Relaxed crystal structures

ScV2O6 (Cm), relaxed in HSE06:
{"group": "Cm", "cell": {"a": 10.276, "b": 3.487, "c": 6.921, "beta": 98.78}, "sites": [["Sc", "2a", 0, 0, 0], ["V", "2a", 0.2475, 0, 0.6639], ["V", "2a", 0.7362, 0, 0.2991], ["O", "2a", 0.1153, 0, 0.7643], ["O", "2a", 0.1945, 0, 0.3767], ["O", "2a", 0.38, 0, 0.842], ["O", "2a", 0.5918, 0, 0.1014], ["O", "2a", 0.7745, 0, 0.5888], ["O", "2a", 0.8706, 0, 0.1974]]}

FeScO3 (R3c), relaxed in HSE06:
{"group": "R3c", "cell": {"a": 5.188, "c": 13.925}, "sites": [["Fe", "6a", 0, 0, 0], ["Sc", "6a", 0, 0, 0.2888], ["O", "18b", 0.042, 0.3554, 0.0622]]}

ScMoO3 (P-1), relaxed in HSE06:
{"group": "P-1", "cell": {"a": 5.158, "b": 5.182, "c": 5.641, "alpha": 64.32, "beta": 65.15, "gamma": 62.42}, "sites": [["Sc", "2i", 0.1473, 0.144, 0.0685], ["Mo", "2i", 0.3491, 0.3612, 0.4708], ["O", "2i", 0.046, 0.755, 0.2561], ["O", "2i", 0.243, 0.553, 0.7705], ["O", "2i", 0.4533, 0.0521, 0.2543]]}

ScOsO4 (I-4m2), relaxed in HSE06:
{"group": "I-4m2", "cell": {"a": 3.862, "c": 10.204}, "sites": [["Os", "2a", 0, 0, 0], ["Sc", "2c", 0, 0.5, 0.25], ["O", "4e", 0, 0, 0.1892], ["O", "4f", 0, 0.5, 0.0264]]}

Fe3ScO6 (R32), relaxed in HSE06:
{"group": "R32", "cell": {"a": 5.105, "c": 27.776}, "sites": [["Sc", "6c", 0, 0, 0.3015], ["Fe", "6c", 0, 0, 0.0534], ["Fe", "6c", 0, 0, 0.4481], ["Fe", "6c", 0, 0, 0.1959], ["O", "9d", 0.7065, 0, 0], ["O", "18f", 0.9767, 0.3316, 0.085], ["O", "9e", 0.6938, 0, 0.5]]}

Fe3ScO6 (C2/c), relaxed in HSE06:
{"group": "C2/c", "cell": {"a": 8.479, "b": 8.509, "c": 13.336, "beta": 110.56}, "sites": [["Fe", "8f", 0.1585, 0.6074, 0.0856], ["Fe", "4e", 0, 0.8707, 0.25], ["Fe", "4c", 0.25, 0.25, 0], ["Fe", "8f", 0.0657, 0.2319, 0.1536], ["Sc", "8f", 0.3145, -0.016, 0.1571], ["O", "8f", 0.9922, 0.7398, 0.9981], ["O", "8f", 0.2396, 0.4814, 0.0021], ["O", "8f", 0.0749, 0.4753, 0.1727], ["O", "8f", 0.3394, 0.7421, 0.1682], ["O", "8f", 0.0877, 0.0073, 0.175], ["O", "8f", 0.8202, 0.7367, 0.163]]}

Fe3ScO6 (C2/c), relaxed in r2SCAN+U:
{"group": "C2/c", "cell": {"a": 8.493, "b": 8.543, "c": 13.35, "beta": 110.73}, "sites": [["Fe", "8f", 0.1582, 0.6074, 0.0863], ["Fe", "4e", 0, 0.8697, 0.25], ["Fe", "4c", 0.25, 0.25, 0], ["Fe", "8f", 0.067, 0.2318, 0.1545], ["Sc", "8f", 0.3134, -0.0171, 0.1564], ["O", "8f", 0.9919, 0.7408, 0.9985], ["O", "8f", 0.2404, 0.4816, 0.0027], ["O", "8f", 0.0745, 0.4746, 0.1727], ["O", "8f", 0.3396, 0.7417, 0.1692], ["O", "8f", 0.0872, 0.0065, 0.1744], ["O", "8f", 0.8199, 0.7355, 0.1634]]}

Fe3ScO6 (R-3), relaxed in HSE06:
{"group": "R-3", "cell": {"a": 5.106, "c": 55.488}, "sites": [["Sc", "6c", 0, 0, 0.3385], ["Sc", "6c", 0, 0, 0.0382], ["Fe", "6c", 0, 0, 0.7156], ["Fe", "6c", 0, 0, 0.4129], ["Fe", "6c", 0, 0, 0.0909], ["Fe", "6c", 0, 0, 0.7869], ["Fe", "6c", 0, 0, 0.4649], ["Fe", "6c", 0, 0, 0.1611], ["O", "18f", 0.3692, 0.3351, 0.0221], ["O", "18f", 0.3128, 0.0031, 0.0648], ["O", "18f", 0.0283, 0.6681, 0.1056], ["O", "18f", 0.9721, 0.3334, 0.1463]]}

Fe3ScO6 (C2/c), relaxed in r2SCANh:
{"group": "C2/c", "cell": {"a": 8.534, "b": 8.424, "c": 13.292, "beta": 110.75}, "sites": [["Fe", "8f", 0.1572, 0.6085, 0.0865], ["Fe", "4e", 0, 0.8615, 0.25], ["Fe", "4c", 0.25, 0.25, 0], ["Fe", "8f", 0.3197, 0.9838, 0.1581], ["Sc", "8f", 0.0693, 0.2287, 0.1541], ["O", "8f", 0.9842, 0.7377, 0.0037], ["O", "8f", 0.2391, 0.4929, 0.9973], ["O", "8f", 0.0715, 0.4824, 0.1749], ["O", "8f", 0.3356, 0.7476, 0.1684], ["O", "8f", 0.1044, 0.9907, 0.1794], ["O", "8f", 0.8228, 0.7301, 0.1611]]}
